Relaxed crystal structures

Cd2SiS4 (I-42m), relaxed in r2SCAN+rVV10:
{"group": "I-42m", "cell": {"a": 5.932, "c": 9.635}, "sites": [["Cd", "4d", 0, 0.5, 0.25], ["Si", "2a", 0, 0, 0], ["S", "8i", 0.2235, 0.2235, 0.1047]]}

CdGa2S4 (I-4), relaxed in r2SCAN+rVV10:
{"group": "I-4", "cell": {"a": 5.558, "c": 10.138}, "sites": [["Cd", "2a", 0, 0, 0], ["Ga", "2b", 0, 0, 0.5], ["Ga", "2c", 0, 0.5, 0.25], ["S", "8g", 0.2697, 0.2696, 0.1368]]}

CdGa2Se4 (I-4), relaxed in r2SCAN+rVV10:
{"group": "I-4", "cell": {"a": 5.764, "c": 10.751}, "sites": [["Cd", "2a", 0, 0, 0], ["Ga", "2b", 0, 0, 0.5], ["Ga", "2c", 0, 0.5, 0.25], ["Se", "8g", 0.2749, 0.2599, 0.1389]]}

CdAl2Te4 (I-4), relaxed in r2SCAN+rVV10:
{"group": "I-4", "cell": {"a": 6.194, "c": 11.778}, "sites": [["Cd", "2a", 0, 0, 0], ["Al", "2b", 0, 0, 0.5], ["Al", "2c", 0, 0.5, 0.25], ["Te", "8g", 0.2739, 0.2545, 0.1378]]}

SrCdGeSe4 (Ama2), relaxed in r2SCAN+rVV10:
{"group": "Ama2", "cell": {"a": 10.827, "b": 10.684, "c": 6.689}, "sites": [["Sr", "4a", 0, 0, 0], ["Cd", "4b", 0.25, 0.3345, 0.0634], ["Ge", "4b", 0.25, 0.2194, 0.5126], ["Se", "8c", 0.0754, 0.2302, 0.299], ["Se", "4b", 0.25, 0.0635, 0.7564], ["Se", "4b", 0.25, 0.4104, 0.6971]]}

AgCdTaS4 (I222), relaxed in r2SCAN+rVV10:
{"group": "I222", "cell": {"a": 6.042, "b": 6.21, "c": 9.301}, "sites": [["Ta", "2a", 0, 0, 0], ["Ag", "2b", 0.5, 0, 0], ["Cd", "2d", 0, 0.5, 0], ["S", "8k", 0.2158, 0.217, 0.1435]]}

Cd3ZnAl8Te16 (P-4), relaxed in r2SCAN+rVV10:
{"group": "P-4", "cell": {"a": 8.681, "c": 11.821}, "sites": [["Zn", "1a", 0, 0, 0], ["Cd", "1c", 0.5, 0.5, 0], ["Cd", "2g", 0, 0.5, 0.4992], ["Al", "1b", 0, 0, 0.5], ["Al", "1d", 0.5, 0.5, 0.5], ["Al", "2g", 0, 0.5, 0.0017], ["Al", "4h", 0.2476, 0.2486, 0.2485], ["Te", "4h", 0.2538, 0.9913, 0.1295], ["Te", "4h", 0.7635, 0.4882, 0.139], ["Te", "4h", 0.7645, 0.9871, 0.6384], ["Te", "4h", 0.2627, 0.4905, 0.639]]}

HgCdSiSe4 (I-4), relaxed in r2SCAN+rVV10:
{"group": "I-4", "cell": {"a": 5.675, "c": 11.202}, "sites": [["Cd", "2a", 0, 0, 0], ["Si", "2b", 0, 0, 0.5], ["Hg", "2c", 0, 0.5, 0.25], ["Se", "8g", 0.3134, 0.2458, 0.1274]]}

CdAl2Te4 (I-42m), relaxed in r2SCAN+rVV10:
{"group": "I-42m", "cell": {"a": 5.976, "c": 12.546}, "sites": [["Cd", "2a", 0, 0, 0], ["Al", "4d", 0, 0.5, 0.25], ["Te", "8i", 0.2769, 0.2769, 0.1244]]}
